Relaxed structures: R-3m Ba3As2O8(01-12) on Pm-3m SrTiO3(110)

1 cell of Ba3As2O8(01-12) on 2 of SrTiO3(110), with [2-1-10] along [1-10]; the film is strained by −0.1% and −4.1% in the plane and +1.6% along its normal. The learned potential PET-MAD placed the film on the substrate, for up to three pairs of terminations. DFT then relaxed up to 6 Å on each side of the interface, with the rest of the substrate held and the rest of the film rigid, and the same atoms of each slab alone.

The interface (8 As, 12 Ba, 74 O, 14 Sr and 14 Ti atoms), relaxed in r2SCAN+rVV10:
122
Lattice="0 5.5182 0 -7.804 0 0 0 0 51.2" pbc="T T F"
O -5.85 4.438 6.682
O -1.948 4.438 6.682
O -7.802 2.602 7.587
O -3.9 2.602 7.587
Ti -5.852 3.034 7.71
Ti -1.95 3.034 7.71
Sr -7.802 0.075 7.764
Sr -3.901 0.075 7.764
O -5.852 1.203 9.001
O -1.95 1.203 9.001
O -5.854 3.964 9.261
O -1.952 3.964 9.261
Ti -5.851 0.065 10.488
Ti -1.949 0.065 10.488
Sr -7.803 2.793 10.534
Sr -3.901 2.793 10.534
O -3.902 5.502 10.495
O 0 5.502 10.495
O -5.853 1.38 11.88
O -1.951 1.38 11.88
O -5.853 4.139 11.88
O -1.951 4.139 11.88
Sr -3.902 0 13.26
Sr 0 0 13.26
Ti -5.853 2.759 13.26
O -3.902 2.759 13.26
Ti -1.951 2.759 13.26
O 0 2.759 13.26
O -5.853 1.38 14.64
O -1.951 1.38 14.64
O -5.853 4.139 14.64
O -1.951 4.139 14.64
Ti -5.853 0 16.019
O -3.902 0 16.019
Ti -1.951 0 16.019
O 0 0 16.019
Sr -3.902 2.759 16.019
Sr 0 2.759 16.019
O -5.853 1.38 17.399
O -1.951 1.38 17.399
O -5.853 4.139 17.399
O -1.951 4.139 17.399
Sr -3.902 0 18.778
Sr 0 0 18.778
Ti -5.853 2.759 18.778
O -3.902 2.759 18.778
Ti -1.951 2.759 18.778
O 0 2.759 18.778
O -1.934 4.142 20.108
O -5.874 4.188 20.078
O -5.854 1.434 20.244
O -1.945 1.39 20.211
Ti -5.846 0.04 21.546
Sr -3.87 2.749 21.499
Sr -0.026 2.774 21.47
O -3.902 5.468 21.471
Ti -1.989 0.004 21.555
O -7.801 5.499 21.564
O -5.836 3.91 22.684
O -1.934 3.906 22.77
O -5.821 1.098 23.125
O -2 1.131 23.054
Sr -0.076 0.059 24.192
Ti -5.837 2.926 24.166
O -7.754 2.624 24.27
O -3.916 2.591 24.294
Ti -1.996 2.837 24.283
Sr -3.896 0.055 24.622
O -5.877 4.225 25.414
O -2.01 4.179 25.427
O -1.436 1.331 26.068
Ba -0.093 3.583 27.014
O -3.901 0.809 27.112
As -2.281 0.993 27.535
O -1.782 5.152 28.408
Ba -4.202 3.826 28.507
O -1.999 2.294 28.591
O -6.53 5.086 28.637
O -6.428 2.362 28.681
As -6.277 0.943 29.556
O -4.765 0.865 30.285
Ba -0.254 3.739 30.55
O -7.515 0.975 30.727
O -3.057 3.763 31.07
Ba -2.446 1.001 31.281
O -5.767 3.702 31.715
As -4.202 3.744 32.335
O -0.804 2.4 33.012
O -0.855 5.112 33.043
Ba -6.313 0.989 33.174
O -3.964 2.381 33.312
O -4.022 5.092 33.34
As -0.624 3.746 34.018
O -6.897 3.685 34.726
Ba -2.37 0.989 35.06
O -1.794 3.774 35.254
O -5.15 0.957 35.676
Ba -4.573 3.742 35.873
O -0.049 1.036 36.214
As -6.319 0.985 36.914
O -2.972 2.353 37.622
O -2.921 5.159 37.591
Ba -0.626 3.748 37.753
O -6.139 2.333 37.919
O -6.081 5.14 37.891
As -2.74 0.987 38.597
O -1.201 1.002 39.273
Ba -4.508 3.739 39.674
O -3.913 0.969 39.832
O -7.274 3.752 40.278
Ba -6.702 0.985 40.415
O -2.179 3.749 40.777
As -0.656 3.746 41.51
Ba -2.767 0.988 42.266
O -5.132 2.361 42.278
O -5.117 5.124 42.297
O -0.443 2.326 42.394
O -0.446 5.161 42.405
As -4.83 3.734 43.267
O -3.214 3.713 43.698
Ba -6.728 0.98 44.025
O -5.973 3.734 44.516

The strained slab of R-3m Ba3As2O8(01-12) alone (8 As, 12 Ba and 32 O atoms), relaxed in r2SCAN+rVV10:
52
Lattice="0 5.5182 0 -7.804 0 0 0 0 32" pbc="T T F"
O -0.999 1.094 6.957
Ba -0.278 3.803 7.431
O -3.732 1.309 7.726
As -2.146 1.091 8.197
O -6.558 2.417 9.065
O -6.526 5.103 9.051
O -1.941 5.154 9.082
Ba -4.219 3.689 9.23
O -1.788 2.386 9.269
As -6.329 1 9.946
O -4.798 1.021 10.664
Ba -0.264 3.758 11.057
O -7.503 0.974 11.185
O -3.048 3.776 11.64
Ba -2.461 1.002 11.787
O -5.76 3.736 12.192
As -4.223 3.755 12.869
O -0.825 2.411 13.546
O -0.876 5.123 13.577
Ba -6.334 0.999 13.707
O -3.985 2.392 13.845
O -4.043 5.103 13.873
As -0.645 3.757 14.552
O -6.918 3.696 15.26
Ba -2.391 1 15.594
O -1.815 3.785 15.788
O -5.171 0.968 16.21
Ba -4.594 3.753 16.407
O -0.07 1.046 16.748
As -6.34 0.996 17.448
O -2.942 5.17 18.125
O -2.993 2.364 18.156
Ba -0.647 3.758 18.287
O -6.102 5.151 18.425
O -6.16 2.344 18.453
As -2.762 0.998 19.131
O -1.222 1.012 19.806
Ba -4.529 3.75 20.208
O -3.934 0.98 20.366
O -7.295 3.763 20.812
Ba -6.723 0.995 20.948
O -2.2 3.76 21.311
As -0.677 3.757 22.043
Ba -2.788 0.999 22.799
O -5.154 2.371 22.812
O -5.139 5.135 22.831
O -0.464 2.337 22.927
O -0.467 5.171 22.939
As -4.851 3.745 23.801
O -3.235 3.724 24.232
Ba -6.749 0.991 24.559
O -5.995 3.745 25.05
